Relaxed surfaces of Nb5SiSb2 (I4/mcm)

Miller indices refer to the conventional cell with roughly a = 10.5 Å, c = 5.2 Å. A slab's termination, or an adsorbate's site, needn't be the most stable one. Unless it was free, the lattice is the bulk crystal's, which may come from another functional.

A (100) slab (20 Nb, 8 Sb and 4 Si atoms), relaxed in r2SCAN+rVV10:
32
Lattice="5.1622 0 0 0 10.5224 0 0 0 24.5041" pbc="T T F"
Nb 0 0.743 7.701
Sb 0 3.504 7.719
Sb 2.581 7.019 7.719
Nb 2.581 9.779 7.701
Nb 2.581 2.11 8.783
Nb 0 8.412 8.783
Nb 1.291 5.261 9.582
Nb 3.872 5.261 9.582
Si 1.291 0 9.78
Si 3.872 0 9.78
Nb 0 2.246 10.361
Nb 2.581 8.277 10.361
Sb 2.581 3.469 11.33
Sb 0 7.053 11.33
Nb 2.581 0.761 11.923
Nb 0 9.762 11.923
Nb 0 4.5 12.581
Nb 2.581 6.022 12.581
Sb 0 1.792 13.174
Sb 2.581 8.731 13.174
Nb 2.581 3.016 14.143
Nb 0 7.507 14.143
Si 1.291 5.261 14.724
Si 3.872 5.261 14.724
Nb 1.291 0 14.922
Nb 3.872 0 14.922
Nb 0 3.151 15.721
Nb 2.581 7.371 15.721
Sb 2.581 1.758 16.785
Nb 2.581 4.518 16.803
Nb 0 6.004 16.803
Sb 0 8.765 16.785

A (110) slab (20 Nb, 8 Sb and 4 Si atoms), relaxed in r2SCAN+rVV10 with the first 13 atoms held:
32
Lattice="5.1622 0 0 2.5811 7.4404 0 0 0 28.0507" pbc="T T F"
Si 1.291 0 11.11
Si 3.872 0 11.11
Nb 2.581 2.11 12.156
Nb 2.581 5.33 12.156
Sb 5.162 3.72 12.332
Nb 5.162 1.046 13.22
Nb 5.162 6.395 13.22
Sb 2.581 1.222 14.83
Nb 1.291 3.72 14.83
Nb 3.872 3.72 14.83
Sb 2.581 6.219 14.83
Nb 5.162 1.046 16.441
Nb 5.162 6.395 16.441
Sb 5.162 1.224 7.209
Sb 5.162 6.216 7.209
Nb 1.295 3.72 7.648
Nb 3.867 3.72 7.648
Nb 2.581 1.016 8.97
Nb 2.581 6.424 8.97
Nb 5.162 2.076 10.03
Sb 2.581 3.72 9.997
Nb 5.162 5.365 10.03
Sb 5.162 3.72 17.357
Nb 2.581 2.2 17.638
Nb 2.581 5.241 17.638
Si 1.291 0 18.429
Si 3.872 0 18.429
Nb 5.162 1.995 19.563
Nb 5.162 5.446 19.563
Sb 2.581 3.72 20.219
Nb 2.581 0.777 20.499
Nb 2.581 6.664 20.499

A (101) slab (30 Nb, 12 Sb and 6 Si atoms), relaxed in r2SCAN+rVV10:
48
Lattice="7.8754 0 0 0.8459 7.8299 0 0 0 28.0205" pbc="T T F"
Sb 4.019 5.999 7.737
Sb 6.007 0.746 7.783
Nb 1.672 4.493 8.027
Nb 6.858 5.779 8.088
Si 2.086 1.952 8.173
Nb 4.427 3.222 8.342
Nb 1.533 7.453 8.629
Nb 7.565 2.734 9.098
Nb 3.646 0.349 9.666
Nb 5.446 5.099 10.233
Nb 2.621 3.401 10.441
Sb 8.261 5.166 10.378
Si 1.257 1.198 10.587
Nb 6.716 0.044 10.677
Sb 5.178 2.336 10.971
Nb 2.676 6.526 11.221
Nb 7.712 2.869 12.091
Sb 5.223 7.034 12.368
Nb 2.839 1.499 12.703
Si 0.412 0.355 12.834
Nb 4.775 4.342 12.836
Nb 7.747 5.928 13.076
Sb 2.028 4.168 13.264
Nb 5.865 1.176 13.709
Nb 2.856 6.654 14.311
Sb 6.693 3.662 14.756
Nb 0.974 1.902 14.944
Nb 3.946 3.488 15.184
Si 8.31 7.475 15.187
Nb 5.883 6.331 15.318
Sb 3.498 0.796 15.653
Nb 1.009 4.96 15.93
Nb 6.045 1.304 16.799
Sb 3.543 5.494 17.05
Nb 2.005 7.785 17.343
Si 7.464 6.631 17.434
Sb 0.461 2.664 17.643
Nb 6.101 4.429 17.579
Nb 3.275 2.731 17.788
Nb 5.075 7.481 18.354
Nb 1.156 5.096 18.923
Nb 7.188 0.377 19.392
Nb 4.294 4.608 19.679
Si 6.636 5.878 19.847
Nb 1.863 2.051 19.932
Nb 7.05 3.336 19.993
Sb 2.714 7.083 20.238
Sb 4.703 1.831 20.283

A (310) slab (40 Nb, 16 Sb and 8 Si atoms), relaxed in r2SCAN+rVV10 with the first 33 atoms held:
64
Lattice="5.1622 0 0 2.5811 16.6373 0 0 0 29.8984" pbc="T T F"
Nb 2.581 8.075 11.62
Nb 1.291 1.664 11.835
Nb 3.872 1.664 11.835
Nb 5.162 11.89 12.05
Nb 2.581 4.776 12.079
Nb 2.581 13.318 12.526
Sb 2.581 10.529 12.928
Sb 2.581 16.066 12.952
Nb 5.162 4.3 13.507
Si 1.291 6.655 13.498
Si 3.872 6.655 13.498
Nb 5.162 9.01 13.49
Sb 5.162 13.881 14.045
Sb 2.581 2.781 14.069
Nb 5.162 16.629 14.471
Nb 5.162 1.42 14.947
Nb 2.581 8.534 14.918
Nb 3.872 11.646 15.162
Nb 6.453 11.646 15.162
Nb 2.581 5.235 15.377
Nb 2.581 14.758 15.406
Nb 5.162 6.663 15.853
Sb 5.162 3.874 16.255
Sb 5.162 9.412 16.28
Si 1.291 0 16.826
Si 3.872 0 16.826
Nb 2.581 2.355 16.818
Nb 5.162 14.282 16.834
Sb 2.581 7.226 17.372
Sb 2.581 12.763 17.397
Nb 2.581 9.974 17.798
Nb 5.162 1.879 18.246
Nb 5.162 11.402 18.274
Sb 2.581 10.566 7.174
Nb 2.581 13.2 8.075
Nb 5.162 14.64 8.54
Nb 3.858 8.484 8.702
Nb 6.466 8.484 8.702
Nb 5.162 11.556 8.701
Sb 2.581 0.607 9.491
Sb 2.581 6.053 9.494
Nb 2.581 10.954 10.109
Nb 2.581 15.608 10.059
Si 3.872 13.285 10.269
Si 6.453 13.285 10.269
Sb 5.162 3.877 10.624
Sb 5.162 9.508 10.809
Nb 5.162 6.643 11.133
Nb 5.162 15.21 11.577
Nb 1.285 4.979 18.485
Nb 3.877 4.979 18.485
Nb 2.581 15.241 18.632
Nb 5.162 8.029 18.714
Nb 2.581 0.08 19.007
Sb 2.581 2.735 19.732
Sb 5.162 13.96 19.885
Si 3.859 9.915 20.003
Si 6.465 9.915 20.003
Nb 2.581 12.198 20.111
Nb 2.581 7.647 20.27
Sb 5.162 6.042 20.845
Nb 5.162 11.509 21.508
Nb 5.162 8.665 21.792
Nb 2.581 10.138 22.209

A (110) slab (40 Nb, 16 Sb and 8 Si atoms), relaxed in r2SCAN+rVV10:
64
Lattice="5.1622 0 0 0 14.8809 0 0 0 29.6609" pbc="T T F"
Sb 2.581 8.612 7.227
Sb 2.581 13.71 7.227
Nb 1.303 11.161 7.674
Nb 3.859 11.161 7.674
Nb 0 8.41 9.042
Nb 0 13.911 9.042
Nb 2.581 0.833 9.15
Nb 2.581 6.608 9.15
Sb 2.581 3.72 9.397
Nb 2.581 9.519 10.037
Sb 0 11.161 10.022
Nb 2.581 12.802 10.037
Nb 0 2.013 10.091
Nb 0 5.428 10.091
Si 1.281 7.468 11.184
Si 3.881 7.468 11.184
Si 1.281 14.853 11.184
Si 3.881 14.853 11.184
Nb 2.581 2.181 12.003
Nb 2.581 5.26 12.003
Nb 0 9.542 12.211
Nb 0 12.779 12.211
Sb 0 3.72 12.263
Sb 2.581 11.161 12.34
Nb 0 1.072 13.227
Nb 0 6.369 13.227
Nb 2.581 8.5 13.257
Nb 2.581 13.821 13.257
Sb 2.581 1.232 14.764
Nb 1.287 3.72 14.792
Nb 3.875 3.72 14.792
Sb 2.581 6.208 14.764
Sb 0 8.673 14.897
Nb 1.294 11.161 14.869
Nb 3.868 11.161 14.869
Sb 0 13.649 14.897
Nb 0 1.06 16.404
Nb 0 6.38 16.404
Nb 2.581 8.512 16.434
Nb 2.581 13.809 16.434
Sb 0 3.72 17.321
Sb 2.581 11.161 17.398
Nb 2.581 2.101 17.45
Nb 2.581 5.339 17.45
Nb 0 9.621 17.657
Nb 0 12.7 17.657
Si 1.3 0.027 18.477
Si 3.862 0.027 18.477
Si 1.3 7.413 18.477
Si 3.862 7.413 18.477
Nb 0 2.078 19.624
Sb 2.581 3.72 19.639
Nb 0 5.362 19.624
Nb 2.581 9.453 19.57
Nb 2.581 12.868 19.57
Sb 0 11.161 20.264
Nb 0 8.273 20.511
Nb 0 14.048 20.511
Nb 2.581 0.97 20.619
Nb 2.581 6.47 20.619
Nb 1.278 3.72 21.987
Nb 3.884 3.72 21.987
Sb 0 1.171 22.434
Sb 0 6.269 22.434
